Relaxed structures from a DFT study of interstitial Pd at the intrinsic stacking fault on (111) in Ge (Fd-3m)

They can include metastable forms, forms that only their symmetry keeps from distorting, and reference structures, such as a clean host or a free molecule. Many lattices were held, and may come from another functional. Learned potentials proposed many of the starting structures, and made any amorphous part.

A periodic cell with the fault and a point defect at one site (192 Ge and 1 Pd atoms), relaxed in r2SCAN:
193
Lattice="12.0491 -6.9566 0 0 13.9131 0 0 0 26.2725" pbc="T T T"
Ge 6.023 -3.478 2.437
Ge 10.041 -3.478 2.437
Ge 0.002 0.001 2.435
Ge 4.016 0.001 2.44
Ge 8.03 0.001 2.435
Ge 2.008 3.478 2.44
Ge 6.023 3.478 2.44
Ge 10.04 3.478 2.438
Ge 0 6.956 2.437
Ge 4.016 6.954 2.435
Ge 8.032 6.956 2.438
Ge 2.009 10.435 2.438
Ge 8.033 -4.637 3.252
Ge 2.008 -1.158 3.258
Ge 6.025 -1.158 3.257
Ge 10.038 -1.157 3.251
Ge 0.001 2.319 3.258
Ge 4.016 2.319 3.26
Ge 8.032 2.319 3.258
Ge 2.009 5.797 3.257
Ge 6.024 5.797 3.258
Ge 10.044 5.799 3.251
Ge 0 9.276 3.252
Ge 4.017 9.272 3.251
Ge 8.032 -4.638 5.709
Ge 2.008 -1.158 5.717
Ge 6.023 -1.159 5.717
Ge 10.033 -1.156 5.707
Ge 0.001 2.318 5.717
Ge 4.016 2.319 5.719
Ge 8.03 2.319 5.717
Ge 2.008 5.796 5.717
Ge 6.023 5.796 5.717
Ge 10.046 5.801 5.708
Ge -0.001 9.275 5.709
Ge 4.015 9.268 5.708
Ge 10.039 -5.795 6.53
Ge 8.031 -2.321 6.53
Ge 12.04 -2.314 6.519
Ge 2.01 1.161 6.543
Ge 6.022 1.16 6.542
Ge 10.042 1.162 6.53
Ge 4.016 4.636 6.543
Ge 8.041 4.643 6.52
Ge 2.005 8.116 6.53
Ge 6.027 8.116 6.53
Ge 0.001 11.592 6.53
Ge 4.016 11.585 6.519
Ge 10.034 -5.793 8.987
Ge 8.029 -2.326 8.987
Ge 12.033 -2.312 8.97
Ge 2.016 1.164 9.003
Ge 6.013 1.164 9.002
Ge 10.043 1.163 8.987
Ge 4.014 4.627 9.003
Ge 8.045 4.645 8.971
Ge 2 8.117 8.987
Ge 6.029 8.117 8.987
Ge 0 11.587 8.987
Ge 4.014 11.578 8.971
Ge 10.04 -3.476 9.815
Ge 4.016 -0.031 9.809
Ge 8.033 -0.001 9.786
Ge 12.046 -0.002 9.814
Ge 1.98 3.493 9.809
Ge 6.049 3.493 9.808
Ge 10.039 3.481 9.815
Ge 4.015 6.958 9.786
Ge 8.034 6.955 9.815
Ge 12.047 6.956 9.787
Ge 2.009 10.433 9.815
Ge 6.021 10.434 9.815
Ge 6.03 -3.48 12.293
Ge 10.028 -3.484 12.293
Ge 4.018 -0.133 12.269
Ge 8.092 -0.03 12.253
Ge 1.893 3.547 12.269
Ge 6.135 3.542 12.268
Ge 10.048 3.476 12.294
Ge 11.995 6.926 12.253
Ge 0.001 6.963 12.293
Ge 4.019 7.023 12.253
Ge 8.033 6.965 12.293
Ge 1.997 10.428 12.294
Pd 4.015 2.319 12.701
Ge 8.03 -2.325 13.12
Ge 1.896 1.097 13.146
Ge 6.136 1.091 13.145
Ge 10.051 1.165 13.121
Ge 12.046 4.629 13.121
Ge 4.011 4.77 13.145
Ge 2.001 8.117 13.121
Ge 6.033 8.123 13.12
Ge 10.031 8.119 13.121
Ge 11.987 -2.288 13.162
Ge 8.085 4.669 13.162
Ge 4.01 11.527 13.162
Ge 8.034 -2.316 15.599
Ge 12.047 -2.317 15.628
Ge 1.982 1.145 15.606
Ge 6.05 1.144 15.605
Ge 10.04 1.158 15.599
Ge 8.033 4.639 15.628
Ge 12.046 4.64 15.6
Ge 4.015 4.669 15.605
Ge 2.01 8.117 15.599
Ge 6.022 8.118 15.599
Ge 10.04 8.114 15.599
Ge 4.016 11.593 15.628
Ge 6.031 -3.479 16.427
Ge 10.036 -3.482 16.427
Ge 4.016 0.012 16.411
Ge 8.047 -0.007 16.443
Ge 2.018 3.474 16.412
Ge 6.014 3.474 16.411
Ge 10.045 3.475 16.428
Ge 12.035 6.95 16.443
Ge 0.002 6.964 16.427
Ge 4.017 6.974 16.443
Ge 8.031 6.964 16.428
Ge 2.002 10.434 16.427
Ge 6.027 -3.478 18.884
Ge 10.039 -3.48 18.884
Ge 4.016 0.002 18.871
Ge 8.04 -0.004 18.894
Ge 2.009 3.478 18.871
Ge 6.022 3.477 18.871
Ge 10.042 3.476 18.884
Ge 0.001 6.96 18.884
Ge 4.016 6.967 18.894
Ge 8.031 6.959 18.884
Ge 12.04 6.952 18.894
Ge 2.005 10.435 18.884
Ge 8.033 -4.637 19.705
Ge 2.009 -1.158 19.697
Ge 6.024 -1.157 19.697
Ge 10.047 -1.162 19.706
Ge 0.001 2.32 19.697
Ge 4.016 2.319 19.694
Ge 8.031 2.32 19.697
Ge 2.009 5.797 19.697
Ge 6.024 5.796 19.697
Ge 10.034 5.794 19.707
Ge 0 9.276 19.706
Ge 4.016 9.283 19.706
Ge 8.032 -4.638 22.162
Ge 2.009 -1.159 22.156
Ge 6.023 -1.159 22.156
Ge 10.044 -1.161 22.163
Ge 0 2.32 22.156
Ge 4.016 2.319 22.153
Ge 8.032 2.32 22.156
Ge 2.008 5.796 22.156
Ge 6.024 5.796 22.156
Ge 10.037 5.795 22.163
Ge 0 9.276 22.162
Ge 4.016 9.279 22.163
Ge 10.042 -5.797 22.977
Ge 4.017 -2.315 22.979
Ge 8.033 -2.317 22.976
Ge 2.009 1.16 22.974
Ge 6.024 1.161 22.974
Ge 10.04 1.16 22.977
Ge 0.003 4.637 22.979
Ge 4.017 4.637 22.974
Ge 8.031 4.637 22.979
Ge 2.009 8.116 22.976
Ge 6.024 8.116 22.976
Ge 0.001 11.596 22.977
Ge 10.041 -5.797 25.435
Ge 4.016 -2.317 25.436
Ge 8.032 -2.318 25.434
Ge 2.009 1.16 25.432
Ge 6.023 1.16 25.432
Ge 10.04 1.16 25.434
Ge 0.001 4.637 25.436
Ge 4.016 4.636 25.432
Ge 8.031 4.637 25.436
Ge 2.008 8.116 25.434
Ge 6.024 8.115 25.434
Ge 0 11.595 25.435
Ge 6.025 -3.478 26.252
Ge 10.042 -3.478 26.252
Ge 0.002 0.001 26.25
Ge 4.017 0.002 26.254
Ge 8.031 0.001 26.25
Ge 2.01 3.478 26.254
Ge 6.024 3.478 26.254
Ge 10.041 3.479 26.253
Ge 0.001 6.956 26.252
Ge 4.017 6.955 26.25
Ge 8.033 6.956 26.252
Ge 2.009 10.436 26.252

A periodic cell with the fault and a point defect at one site (192 Ge and 1 Pd atoms), relaxed in r2SCAN:
193
Lattice="12.0491 -6.9566 0 0 13.9131 0 0 0 26.2725" pbc="T T T"
Ge 10.037 -3.476 2.43
Ge 0.002 0.001 2.429
Ge 4.015 0.004 2.441
Ge 8.029 0.001 2.427
Ge 12.044 0.002 2.43
Ge 2.011 3.476 2.441
Ge 6.02 3.476 2.441
Ge 10.044 3.48 2.43
Ge 4.015 6.953 2.427
Ge 8.036 6.958 2.43
Ge 2.007 10.43 2.43
Ge 6.024 10.43 2.43
Ge 12.045 -4.636 3.245
Ge 6.025 -1.164 3.244
Ge 10.035 -1.156 3.246
Ge 8.037 2.32 3.244
Ge 2.004 5.8 3.244
Ge 6.028 5.8 3.244
Ge 10.045 5.8 3.247
Ge 4.016 9.269 3.246
Ge 2.007 12.749 3.245
Ge 8.033 -4.638 3.255
Ge 4.016 2.319 3.282
Ge 0 9.276 3.255
Ge 8.032 -4.638 5.716
Ge 12.043 -4.643 5.7
Ge 6.031 -1.163 5.7
Ge 10.033 -1.156 5.705
Ge 8.038 2.313 5.7
Ge 2.009 5.804 5.699
Ge 6.022 5.805 5.7
Ge 10.047 5.8 5.706
Ge 0 9.275 5.716
Ge 4.016 9.267 5.704
Ge 2 12.751 5.7
Ge 4.016 2.318 5.753
Ge 10.04 -5.797 6.535
Ge 8.033 -2.319 6.535
Ge 12.046 -2.318 6.499
Ge 1.99 1.149 6.528
Ge 6.043 1.148 6.529
Ge 10.042 1.16 6.535
Ge 8.034 4.638 6.499
Ge 4.016 4.659 6.529
Ge 2.008 8.116 6.535
Ge 6.026 8.117 6.535
Ge -0.001 11.593 6.535
Ge 4.016 11.591 6.499
Ge 11.978 -2.283 8.948
Ge 8.096 4.674 8.948
Ge 4.012 11.514 8.948
Ge 10.037 -5.794 8.995
Ge 8.027 -2.322 8.995
Ge 1.918 1.106 8.974
Ge 6.116 1.103 8.975
Ge 10.045 1.164 8.996
Ge 4.012 4.745 8.975
Ge 2.003 8.112 8.995
Ge 6.031 8.117 8.995
Ge 0.001 11.589 8.996
Pd 4.018 2.32 9.635
Ge 10.025 -3.483 9.818
Ge 4.017 -0.145 9.837
Ge 12.047 0.009 9.818
Ge 6.147 3.549 9.84
Ge 10.053 3.476 9.818
Ge 1.883 3.553 9.837
Ge 8.037 6.968 9.818
Ge 1.996 10.423 9.818
Ge 6.032 10.428 9.818
Ge 8.077 -0.023 9.855
Ge 12.009 6.933 9.855
Ge 4.019 7.006 9.855
Ge 10.041 -3.474 12.297
Ge -0.001 0 12.322
Ge 4.017 -0.034 12.303
Ge 8.035 -0.001 12.322
Ge 12.046 -0.002 12.298
Ge 1.979 3.496 12.303
Ge 6.055 3.496 12.305
Ge 10.042 3.482 12.297
Ge 4.017 6.959 12.322
Ge 8.036 6.955 12.297
Ge 2.012 10.433 12.297
Ge 6.022 10.434 12.297
Ge 10.037 -5.792 13.128
Ge 8.03 -2.325 13.128
Ge 12.032 -2.31 13.149
Ge 2.016 1.164 13.112
Ge 6.016 1.163 13.112
Ge 10.044 1.164 13.128
Ge 4.016 4.628 13.112
Ge 8.049 4.647 13.149
Ge 2.001 8.116 13.128
Ge 6.03 8.116 13.128
Ge 0.003 11.588 13.128
Ge 4.016 11.575 13.149
Ge 10.04 -5.794 15.603
Ge 8.032 -2.321 15.603
Ge 12.041 -2.314 15.618
Ge 2.01 1.161 15.59
Ge 6.023 1.16 15.59
Ge 10.042 1.162 15.604
Ge 4.016 4.636 15.59
Ge 8.042 4.643 15.618
Ge 2.006 8.116 15.603
Ge 6.027 8.116 15.603
Ge 0.002 11.592 15.603
Ge 4.017 11.585 15.618
Ge 6.028 -3.481 16.431
Ge 10.038 -3.478 16.431
Ge 0.003 0.002 16.417
Ge 4.017 0 16.418
Ge 8.032 0.002 16.418
Ge 2.009 3.479 16.418
Ge 6.026 3.479 16.417
Ge 10.046 3.478 16.431
Ge -0.001 6.962 16.431
Ge 4.017 6.955 16.418
Ge 8.035 6.961 16.431
Ge 2.006 10.432 16.431
Ge 6.026 -3.479 18.885
Ge 10.039 -3.479 18.885
Ge 0 0 18.875
Ge 4.016 0.001 18.874
Ge 8.031 0 18.876
Ge 2.008 3.478 18.874
Ge 6.024 3.478 18.874
Ge 10.042 3.477 18.885
Ge -0.001 6.958 18.885
Ge 4.016 6.956 18.876
Ge 8.032 6.958 18.885
Ge 2.006 10.434 18.885
Ge 8.033 -4.638 19.703
Ge 2.009 -1.158 19.695
Ge 6.024 -1.158 19.695
Ge 10.04 -1.159 19.697
Ge 0.002 2.319 19.695
Ge 4.016 2.319 19.693
Ge 8.032 2.319 19.695
Ge 2.009 5.796 19.695
Ge 6.024 5.796 19.694
Ge 10.042 5.798 19.697
Ge 0 9.276 19.703
Ge 4.016 9.274 19.697
Ge 8.032 -4.638 22.158
Ge 2.008 -1.158 22.154
Ge 6.023 -1.158 22.153
Ge 10.04 -1.159 22.155
Ge 0.001 2.319 22.154
Ge 4.016 2.319 22.151
Ge 8.031 2.319 22.153
Ge 2.008 5.796 22.153
Ge 6.023 5.796 22.153
Ge 10.041 5.797 22.155
Ge 0 9.275 22.159
Ge 4.016 9.275 22.155
Ge 10.042 -5.796 22.972
Ge 4.016 -2.318 22.973
Ge 8.031 -2.318 22.971
Ge 2.01 1.16 22.972
Ge 6.023 1.16 22.972
Ge 10.04 1.16 22.971
Ge 0.001 4.637 22.973
Ge 4.016 4.636 22.971
Ge 8.032 4.638 22.973
Ge 2.008 8.114 22.971
Ge 6.024 8.115 22.971
Ge 0.001 11.595 22.972
Ge 10.042 -5.796 25.428
Ge 4.016 -2.318 25.432
Ge 8.031 -2.318 25.428
Ge 2.009 1.16 25.43
Ge 6.022 1.16 25.429
Ge 10.039 1.16 25.428
Ge 0.001 4.637 25.433
Ge 4.016 4.635 25.429
Ge 8.031 4.637 25.432
Ge 2.007 8.114 25.428
Ge 6.024 8.114 25.427
Ge 0.001 11.595 25.428
Ge 10.039 -3.477 26.245
Ge 0.001 0.001 26.245
Ge 8.031 0.001 26.243
Ge 12.047 0.001 26.245
Ge 10.043 3.48 26.245
Ge 4.016 6.955 26.243
Ge 8.034 6.958 26.245
Ge 2.008 10.432 26.245
Ge 6.025 10.432 26.245
Ge 4.017 0.002 26.253
Ge 2.01 3.477 26.253
Ge 6.022 3.477 26.253

A periodic cell with the fault and a point defect at one site (192 Ge and 1 Pd atoms), relaxed in r2SCAN:
193
Lattice="12.0491 -6.9566 0 0 13.9131 0 0 0 26.2725" pbc="T T T"
Ge 10.074 -3.394 0.001
Ge 10.06 3.457 -0.002
Ge 8.024 6.983 -0.003
Ge 2.098 10.42 0.001
Ge 0.054 0.031 0.098
Ge 6.026 -3.479 2.444
Ge 4.018 0.003 2.444
Ge 8.028 0 2.447
Ge 2.011 3.479 2.444
Ge 6.031 3.482 2.435
Ge 0.001 6.959 2.444
Ge 4.014 6.953 2.446
Ge 10.047 -3.464 2.457
Ge 10.034 3.464 2.453
Ge 12.032 6.947 2.522
Ge 8.017 6.958 2.453
Ge 2.023 10.433 2.457
Ge 8.037 -4.633 3.263
Ge 2.018 -1.162 3.277
Ge 6.023 -1.161 3.266
Ge 10.04 -1.148 3.273
Ge 0.002 2.329 3.278
Ge 4.023 2.323 3.258
Ge 8.027 2.315 3.272
Ge 2.006 5.797 3.265
Ge 6.019 5.794 3.272
Ge 10.014 5.781 3.277
Ge 0.005 9.277 3.263
Ge 4.026 9.269 3.273
Ge 8.036 -4.634 5.722
Ge 2.017 -1.16 5.733
Ge 6.025 -1.159 5.724
Ge 10.042 -1.152 5.73
Ge 0.004 2.327 5.734
Ge 4.02 2.321 5.719
Ge 8.03 2.318 5.729
Ge 2.008 5.798 5.724
Ge 6.022 5.796 5.729
Ge 10.036 5.794 5.733
Ge 0.004 9.277 5.722
Ge 4.023 9.273 5.73
Ge 10.043 -5.795 6.541
Ge 4.023 -2.321 6.547
Ge 8.035 -2.316 6.541
Ge 2.013 1.163 6.542
Ge 6.024 1.159 6.543
Ge 10.044 1.166 6.544
Ge 0.001 4.645 6.547
Ge 4.015 4.638 6.542
Ge 8.029 4.636 6.548
Ge 2.012 8.117 6.541
Ge 6.032 8.116 6.544
Ge 0.003 11.596 6.541
Ge 10.04 -5.797 8.997
Ge 4.018 -2.32 9.001
Ge 8.032 -2.318 8.996
Ge 2.01 1.161 8.997
Ge 6.023 1.158 8.997
Ge 10.041 1.162 8.999
Ge -0.001 4.64 9.001
Ge 4.014 4.637 8.997
Ge 8.03 4.637 9.002
Ge 2.008 8.116 8.996
Ge 6.027 8.116 8.999
Ge -0.001 11.594 8.997
Ge 6.027 -3.478 9.819
Ge 10.04 -3.478 9.817
Ge 0.001 0.001 9.816
Ge 4.017 -0.001 9.819
Ge 8.033 0.001 9.815
Ge 2.008 3.479 9.819
Ge 6.022 3.477 9.818
Ge 10.041 3.48 9.82
Ge 0.001 6.958 9.819
Ge 4.017 6.957 9.815
Ge 8.034 6.956 9.82
Ge 2.008 10.435 9.817
Ge 6.024 -3.477 12.293
Ge 10.039 -3.479 12.291
Ge 0.001 0 12.292
Ge 4.018 0 12.292
Ge 8.033 -0.001 12.289
Ge 2.009 3.479 12.292
Ge 6.023 3.477 12.291
Ge 10.041 3.478 12.294
Ge 0.001 6.955 12.293
Ge 4.016 6.957 12.289
Ge 8.033 6.956 12.294
Ge 2.007 10.434 12.291
Ge 8.031 -2.319 13.117
Ge 12.046 -2.322 13.115
Ge 2.009 1.16 13.113
Ge 6.025 1.159 13.116
Ge 10.04 1.156 13.113
Ge 4.016 4.638 13.116
Ge 8.029 4.636 13.117
Ge 2.007 8.115 13.117
Ge 6.021 8.116 13.113
Ge 10.04 8.115 13.118
Ge -0.001 11.594 13.118
Ge 4.013 11.593 13.115
Ge 8.029 -2.32 15.591
Ge 12.046 -2.325 15.589
Ge 2.013 1.162 15.585
Ge 6.026 1.158 15.59
Ge 10.04 1.152 15.585
Ge 4.016 4.639 15.59
Ge 8.027 4.634 15.592
Ge 12.047 4.636 15.593
Ge 2.006 8.113 15.591
Ge 6.018 8.119 15.585
Ge 10.038 8.114 15.592
Ge 4.009 11.595 15.589
Ge 6.018 -3.476 16.407
Ge 10.037 -3.48 16.415
Ge 0.006 0.004 16.404
Ge 4.019 0.001 16.408
Ge 8.034 -0.001 16.413
Ge 2.011 3.48 16.408
Ge 6.02 3.476 16.417
Ge 10.037 3.47 16.403
Ge -0.001 6.949 16.407
Ge 4.016 6.957 16.413
Ge 8.024 6.957 16.403
Ge 2.005 10.431 16.415
Ge 6.015 -3.472 18.861
Ge 10.035 -3.48 18.872
Ge 0.027 0.015 18.857
Ge 4.022 0.003 18.862
Ge 8.034 0 18.869
Ge 2.013 3.481 18.863
Ge 6.017 3.474 18.875
Ge 10.039 3.467 18.857
Ge 0 6.945 18.861
Ge 4.017 6.958 18.869
Ge 8.022 6.96 18.856
Ge 2.004 10.43 18.872
Ge 10.057 5.807 19.608
Ge 2.023 -1.161 19.681
Ge 6.027 -1.156 19.687
Ge 10.04 -1.162 19.689
Ge 0.006 2.332 19.681
Ge 4.009 2.315 19.698
Ge 8.029 2.318 19.689
Ge 12.043 2.304 19.677
Ge 2.012 5.797 19.687
Ge 6.022 5.794 19.689
Ge 4.014 9.275 19.69
Ge 8.017 9.277 19.677
Ge 9.985 5.766 22.031
Ge 12.03 -4.618 22.137
Ge 6.025 -1.154 22.148
Ge 12.016 2.236 22.135
Ge 8.003 2.308 22.149
Ge 2.013 5.795 22.148
Ge 6 5.777 22.148
Ge 7.945 9.289 22.135
Ge 2.017 12.726 22.137
Ge 10.031 -1.175 22.151
Ge 3.976 2.295 22.163
Ge 3.998 9.274 22.151
Ge 9.973 -5.703 22.907
Ge 8.017 4.629 22.945
Ge 0.049 11.488 22.906
Ge 4.03 -2.32 22.964
Ge 8.02 -2.318 22.973
Ge 1.959 1.13 22.99
Ge 9.998 1.136 22.983
Ge 6 1.156 22.973
Ge 0.006 4.65 22.963
Ge 4.001 4.618 22.973
Ge 2.003 8.105 22.973
Ge 5.983 8.091 22.982
Pd 11.032 6.365 24.206
Ge 4.058 -2.294 25.424
Ge 8.038 -2.307 25.434
Ge 10.034 1.147 25.443
Ge 6.039 1.179 25.433
Ge 4.041 4.64 25.433
Ge 0.042 4.661 25.423
Ge 8.082 4.666 25.416
Ge 2.02 8.114 25.434
Ge 6.01 8.116 25.443
Ge 9.993 -5.69 25.501
Ge 2.023 1.168 25.459
Ge 0.07 11.498 25.504
Ge 6.065 3.502 26.243
Ge 6.043 -3.478 26.256
Ge 4.039 0.02 26.257
Ge 8.027 0.003 26.259
Ge 2.037 3.488 26.257
Ge 4.016 6.95 26.259
Ge 0.009 6.971 26.256

A periodic cell with the fault and a point defect at one site (192 Ge and 1 Pd atoms), relaxed in r2SCAN:
193
Lattice="12.0491 -6.9566 0 0 13.9131 0 0 0 26.2725" pbc="T T T"
Pd 3.323 1.918 1.081
Ge 6.039 -3.474 2.439
Ge 10.038 -3.475 2.447
Ge 0.034 0.019 2.428
Ge 8.068 0.02 2.43
Ge 10.06 3.495 2.437
Ge 0.012 6.967 2.44
Ge 4.051 6.977 2.431
Ge 8.057 6.965 2.437
Ge 2.009 10.43 2.447
Ge 4.059 -0.065 2.488
Ge 1.974 3.548 2.488
Ge 6.045 3.49 2.475
Ge 8.038 -4.637 3.262
Ge 12.048 -4.622 3.267
Ge 6.088 -1.161 3.266
Ge 10.06 -1.155 3.258
Ge 8.062 2.334 3.262
Ge 6.053 5.814 3.262
Ge 10.072 5.815 3.252
Ge 2.039 5.852 3.267
Ge 0.003 9.28 3.262
Ge 4.03 9.29 3.259
Ge 2.021 12.744 3.267
Ge 4.071 2.35 3.4
Ge 8.036 -4.638 5.722
Ge 12.041 -4.634 5.724
Ge 6.041 -1.161 5.725
Ge 10.047 -1.158 5.719
Ge 8.042 2.323 5.722
Ge 2.016 5.811 5.726
Ge 6.033 5.802 5.722
Ge 10.051 5.802 5.714
Ge 0.002 9.278 5.723
Ge 4.021 9.28 5.72
Ge 2.008 12.744 5.724
Ge 4.008 2.313 5.822
Ge 10.041 -5.797 6.545
Ge 4.026 -2.315 6.538
Ge 8.044 -2.321 6.546
Ge 10.046 1.16 6.542
Ge 0.008 4.643 6.537
Ge 8.043 4.643 6.537
Ge 2.013 8.127 6.546
Ge 6.028 8.12 6.542
Ge 0.001 11.594 6.546
Ge 1.984 1.145 6.556
Ge 6.045 1.153 6.557
Ge 4.022 4.657 6.557
Ge 10.044 -5.796 9
Ge 4.023 -2.317 8.995
Ge 8.042 -2.319 9.001
Ge 2.006 1.157 9.009
Ge 6.038 1.159 9.01
Ge 10.046 1.16 8.998
Ge 0.006 4.641 8.995
Ge 4.023 4.648 9.01
Ge 8.04 4.641 8.994
Ge 2.013 8.123 9.001
Ge 6.029 8.119 8.998
Ge 0.003 11.595 9.001
Ge 6.032 -3.475 9.818
Ge 10.05 -3.477 9.82
Ge 0 -0.001 9.826
Ge 4.023 0.002 9.818
Ge 8.044 -0.001 9.826
Ge 2.014 3.482 9.819
Ge 6.034 3.483 9.819
Ge 10.046 3.479 9.82
Ge 0.007 6.96 9.818
Ge 4.022 6.966 9.827
Ge 8.037 6.959 9.82
Ge 2.015 10.441 9.82
Ge 6.031 -3.475 12.293
Ge 10.049 -3.475 12.294
Ge 0.004 0.001 12.298
Ge 4.022 0.002 12.293
Ge 8.041 0.001 12.298
Ge 2.014 3.48 12.293
Ge 6.032 3.482 12.294
Ge 10.046 3.48 12.294
Ge 0.006 6.96 12.293
Ge 4.022 6.962 12.298
Ge 8.038 6.96 12.294
Ge 2.015 10.439 12.295
Ge 10.045 -5.794 13.118
Ge 4.022 -2.316 13.119
Ge 8.038 -2.318 13.118
Ge 2.012 1.161 13.119
Ge 6.029 1.162 13.116
Ge 10.046 1.162 13.12
Ge 0.006 4.641 13.119
Ge 4.021 4.64 13.116
Ge 8.039 4.641 13.119
Ge 2.012 8.119 13.118
Ge 6.03 8.119 13.12
Ge 0.005 11.595 13.119
Ge 10.046 -5.794 15.592
Ge 4.022 -2.317 15.593
Ge 8.037 -2.317 15.591
Ge 2.012 1.161 15.594
Ge 6.028 1.163 15.59
Ge 10.045 1.162 15.594
Ge 0.005 4.64 15.593
Ge 4.021 4.639 15.59
Ge 8.04 4.641 15.592
Ge 2.013 8.117 15.592
Ge 6.03 8.118 15.594
Ge 0.006 11.596 15.592
Ge 6.031 -3.476 16.414
Ge 10.045 -3.474 16.411
Ge 0.004 0.002 16.413
Ge 4.022 0.003 16.414
Ge 8.036 0.003 16.41
Ge 2.014 3.481 16.414
Ge 6.032 3.482 16.41
Ge 10.048 3.482 16.413
Ge 0.005 6.96 16.414
Ge 4.021 6.957 16.411
Ge 8.04 6.96 16.413
Ge 2.014 10.436 16.411
Ge 6.027 -3.479 18.869
Ge 10.041 -3.474 18.864
Ge 0 0 18.869
Ge 4.018 0.001 18.87
Ge 8.031 0.003 18.865
Ge 2.01 3.479 18.87
Ge 6.032 3.482 18.864
Ge 10.047 3.481 18.867
Ge 0.001 6.959 18.869
Ge 4.018 6.953 18.865
Ge 8.038 6.96 18.868
Ge 2.012 10.432 18.865
Ge 8.037 -4.635 19.687
Ge 12.047 -4.635 19.68
Ge 6.026 -1.16 19.686
Ge 10.038 -1.154 19.679
Ge 4.025 2.323 19.681
Ge 8.04 2.323 19.68
Ge 2.008 5.798 19.687
Ge 6.032 5.801 19.681
Ge 10.042 5.797 19.692
Ge 0.005 9.278 19.687
Ge 4.02 9.27 19.679
Ge 2.01 12.75 19.68
Ge 8.039 -4.634 22.146
Ge 2.009 -1.16 22.137
Ge 6.025 -1.161 22.145
Ge 10.035 -1.15 22.135
Ge -0.001 2.32 22.136
Ge 4.04 2.333 22.138
Ge 8.043 2.325 22.137
Ge 2.007 5.799 22.146
Ge 6.035 5.803 22.137
Ge 0.006 9.279 22.146
Ge 4.021 9.265 22.135
Ge 10.039 5.796 22.153
Ge 12.038 -2.315 22.947
Ge 2.027 1.17 22.919
Ge 4.014 11.583 22.947
Ge 10.044 -5.797 22.967
Ge 8.035 -2.316 22.965
Ge 6.043 1.162 22.952
Ge 10.047 1.166 22.963
Ge 8.03 4.636 22.976
Ge 4.027 4.653 22.953
Ge 2.012 8.117 22.966
Ge 6.033 8.118 22.964
Ge 0.002 11.598 22.967
Ge 8.02 -2.316 25.426
Ge 11.95 -2.291 25.402
Ge 1.967 1.136 25.352
Ge 6.04 1.126 25.407
Ge 10.047 1.171 25.424
Ge 7.995 4.616 25.44
Ge 12.026 4.636 25.427
Ge 3.994 4.668 25.408
Ge 2.004 8.103 25.426
Ge 6.038 8.115 25.424
Ge 10.028 8.097 25.426
Ge 3.99 11.495 25.402
Ge 4.065 -0.124 26.176
Ge 8.055 0.002 26.243
Ge 10.022 3.481 26.249
Ge 1.924 3.583 26.176
Ge 8.026 6.939 26.249
Ge 4.029 6.975 26.243
Ge 12.042 6.953 26.237
Ge 10.001 -3.502 26.259
Ge 12.041 0.009 26.252
Ge 5.972 3.448 26.269
Ge 1.968 10.412 26.26
Ge 6.028 10.424 26.251
